Relaxed structures: Fm-3m Pd(111) on Cmcm LaRh(010)

15 cells of Pd(111) on 6 of LaRh(010), with [10-1] along [001]; the film is strained by −0.3% and −0.9% in the plane and +0.7% along its normal. The learned potential PET-MAD placed the film on the substrate, for up to three pairs of terminations. DFT then relaxed up to 6 Å on each side of the interface, with the rest of the substrate held and the rest of the film rigid, and the same atoms of each slab alone.

The interface (La24Pd90Rh24), relaxed in r2SCAN+rVV10:
138
Lattice="0 8.1957 0 -11.8979 -4.0978 0 0 0 35.84" pbc="T T F"
La -9.92 -3.07 6.822
La -9.92 1.028 6.822
La -5.954 1.028 6.822
La -1.988 1.028 6.822
La -5.954 5.126 6.822
La -1.988 5.126 6.822
Rh -7.944 -1.026 7.395
Rh -3.978 -1.026 7.395
Rh -7.944 3.072 7.395
Rh -3.978 3.072 7.395
Rh -0.012 3.072 7.395
Rh -0.012 7.17 7.395
Rh -7.932 1.025 9.4
Rh -3.966 1.025 9.4
Rh -0.001 1.025 9.4
Rh -7.932 5.122 9.4
Rh -3.966 5.122 9.4
Rh -0.001 5.122 9.4
La -9.92 -1.022 9.924
La -5.954 -1.022 9.924
La -9.92 3.076 9.924
La -5.954 3.076 9.924
La -1.988 3.076 9.924
La -1.988 7.174 9.924
La -0.007 5.137 12.415
La -7.908 1.028 12.454
La -3.965 1.025 12.455
La -0.003 1.034 12.477
La -7.937 5.119 12.452
La -3.997 5.128 12.459
Rh -9.93 -1.065 12.993
Rh -1.992 3.037 13
Rh -9.911 3.147 13.018
Rh -1.976 7.242 13.02
Rh -5.946 -1.035 13.054
Rh -5.958 3.066 13.055
Rh -9.877 1.034 14.88
Rh -2.037 5.131 14.895
Rh -6.005 0.998 15.146
Rh -10.009 -3.038 15.15
Rh -1.894 1.066 15.15
Rh -5.895 5.101 15.157
La -7.964 -1.091 15.482
La -3.977 -0.977 15.516
La -11.896 -0.905 15.509
La -3.947 3.007 15.494
La -7.93 3.109 15.515
La -0.009 7.126 15.519
Pd -9.543 1.307 17.615
Pd -2.372 5.407 17.628
Pd -2.362 -0.052 17.742
Pd -4.748 1.312 17.749
Pd -0.009 1.278 17.717
Pd -9.541 4.047 17.738
Pd -7.167 5.413 17.743
Pd -9.565 -1.425 17.777
Pd -7.113 0.014 17.805
Pd -2.325 2.679 17.773
Pd -4.793 4.114 17.815
Pd -4.816 -1.42 17.975
Pd -7.077 2.679 17.97
Pd -0.002 4.1 17.991
Pd 0.001 6.761 18.076
Pd -8.751 -0.04 20.046
Pd -8.732 -2.785 20.066
Pd -11.11 -1.431 20.133
Pd -6.399 -1.405 20.148
Pd -3.971 -0.026 20.116
Pd -1.585 1.316 20.076
Pd -8.77 2.68 20.076
Pd -3.981 2.687 20.064
Pd -1.627 4.055 20.119
Pd -3.971 5.409 20.128
Pd -1.655 6.777 20.135
Pd -11.088 1.309 20.214
Pd -6.339 1.309 20.164
Pd -11.101 4.08 20.163
Pd -6.356 4.073 20.155
Pd -10.32 -2.783 22.386
Pd -7.958 -1.42 22.368
Pd -10.318 -0.063 22.391
Pd -5.566 -0.054 22.395
Pd -0.816 -0.053 22.381
Pd -7.955 1.309 22.365
Pd -3.184 1.32 22.36
Pd -10.32 2.684 22.401
Pd -5.56 2.68 22.387
Pd -0.81 2.676 22.375
Pd -7.954 4.041 22.369
Pd -3.194 4.04 22.371
Pd -5.572 5.415 22.394
Pd -0.818 5.409 22.397
Pd -3.197 6.778 22.387
Pd -11.884 -2.798 24.635
Pd -9.505 -1.432 24.635
Pd -4.745 -1.432 24.635
Pd -11.884 -0.066 24.635
Pd -7.125 -0.066 24.635
Pd -2.366 -0.066 24.635
Pd -9.505 1.3 24.635
Pd -4.745 1.3 24.635
Pd -11.884 2.666 24.635
Pd -7.125 2.666 24.635
Pd -2.366 2.666 24.635
Pd -9.505 4.032 24.635
Pd -4.745 4.032 24.635
Pd -7.125 5.398 24.635
Pd -2.366 5.398 24.635
Pd -8.709 -2.8 26.877
Pd -11.088 -1.434 26.877
Pd -6.329 -1.434 26.877
Pd -8.709 -0.068 26.877
Pd -3.949 -0.068 26.877
Pd -11.088 1.298 26.877
Pd -6.329 1.298 26.877
Pd -1.57 1.298 26.877
Pd -8.709 2.664 26.877
Pd -3.949 2.664 26.877
Pd -11.088 4.03 26.877
Pd -6.329 4.03 26.877
Pd -1.57 4.03 26.877
Pd -3.949 5.396 26.877
Pd -1.57 6.762 26.877
Pd -10.291 -2.797 29.146
Pd -7.912 -1.431 29.146
Pd -10.291 -0.065 29.146
Pd -5.532 -0.065 29.146
Pd -0.773 -0.065 29.146
Pd -7.912 1.301 29.146
Pd -3.153 1.301 29.146
Pd -10.291 2.667 29.146
Pd -5.532 2.666 29.146
Pd -0.773 2.667 29.146
Pd -7.912 4.032 29.146
Pd -3.153 4.032 29.146
Pd -5.532 5.398 29.146
Pd -0.773 5.398 29.146
Pd -3.153 6.764 29.146

The strained slab of Fm-3m Pd(111) alone (Pd90), relaxed in r2SCAN+rVV10:
90
Lattice="0 8.1957 0 -11.8979 -4.0978 0 0 0 25.6" pbc="T T F"
Pd -9.543 -1.408 7.17
Pd -4.784 -1.405 7.171
Pd -7.163 -0.041 7.173
Pd -2.404 -0.038 7.175
Pd -9.544 1.325 7.171
Pd -4.787 1.328 7.173
Pd -0.026 1.327 7.176
Pd -7.165 2.692 7.173
Pd -2.404 2.691 7.174
Pd -9.543 4.056 7.172
Pd -4.782 4.059 7.172
Pd -0.025 4.06 7.172
Pd -7.163 5.425 7.171
Pd -2.404 5.426 7.172
Pd -0.026 6.791 7.171
Pd -8.744 -2.773 9.441
Pd -11.123 -1.405 9.442
Pd -6.364 -1.41 9.44
Pd -8.744 -0.041 9.439
Pd -3.985 -0.043 9.441
Pd -11.122 1.327 9.441
Pd -6.364 1.323 9.444
Pd -1.605 1.325 9.445
Pd -8.743 2.691 9.441
Pd -3.985 2.688 9.442
Pd -11.121 4.058 9.441
Pd -6.363 4.055 9.44
Pd -1.604 4.056 9.44
Pd -3.983 5.421 9.441
Pd -1.604 6.788 9.441
Pd -10.324 -2.772 11.679
Pd -7.944 -1.405 11.678
Pd -10.323 -0.04 11.679
Pd -5.565 -0.041 11.679
Pd -0.805 -0.041 11.681
Pd -7.944 1.327 11.68
Pd -3.186 1.324 11.68
Pd -10.324 2.692 11.679
Pd -5.565 2.692 11.679
Pd -0.806 2.691 11.68
Pd -7.944 4.059 11.679
Pd -3.185 4.056 11.679
Pd -5.564 5.423 11.679
Pd -0.805 5.422 11.679
Pd -3.185 6.787 11.678
Pd -9.525 -1.407 13.919
Pd -4.766 -1.407 13.919
Pd -7.145 -0.041 13.919
Pd -2.386 -0.041 13.919
Pd -9.525 1.325 13.919
Pd -4.766 1.325 13.919
Pd -0.007 1.325 13.919
Pd -7.145 2.691 13.919
Pd -2.386 2.691 13.919
Pd -9.525 4.057 13.919
Pd -4.766 4.057 13.919
Pd -0.007 4.057 13.919
Pd -7.145 5.423 13.919
Pd -2.386 5.423 13.919
Pd -0.007 6.788 13.919
Pd -8.729 -2.775 16.16
Pd -11.109 -1.409 16.16
Pd -6.349 -1.409 16.16
Pd -8.729 -0.043 16.16
Pd -3.97 -0.043 16.16
Pd -11.109 1.323 16.16
Pd -6.349 1.323 16.16
Pd -1.59 1.323 16.16
Pd -8.729 2.689 16.16
Pd -3.97 2.688 16.16
Pd -11.109 4.054 16.16
Pd -6.349 4.054 16.16
Pd -1.59 4.054 16.16
Pd -3.97 5.42 16.16
Pd -1.59 6.786 16.16
Pd -10.312 -2.773 18.43
Pd -7.932 -1.407 18.43
Pd -10.312 -0.041 18.43
Pd -5.553 -0.041 18.43
Pd -0.794 -0.041 18.43
Pd -7.932 1.325 18.43
Pd -3.173 1.325 18.43
Pd -10.312 2.691 18.43
Pd -5.553 2.691 18.43
Pd -0.794 2.691 18.43
Pd -7.932 4.057 18.43
Pd -3.173 4.057 18.43
Pd -5.553 5.423 18.43
Pd -0.794 5.423 18.43
Pd -3.173 6.789 18.43
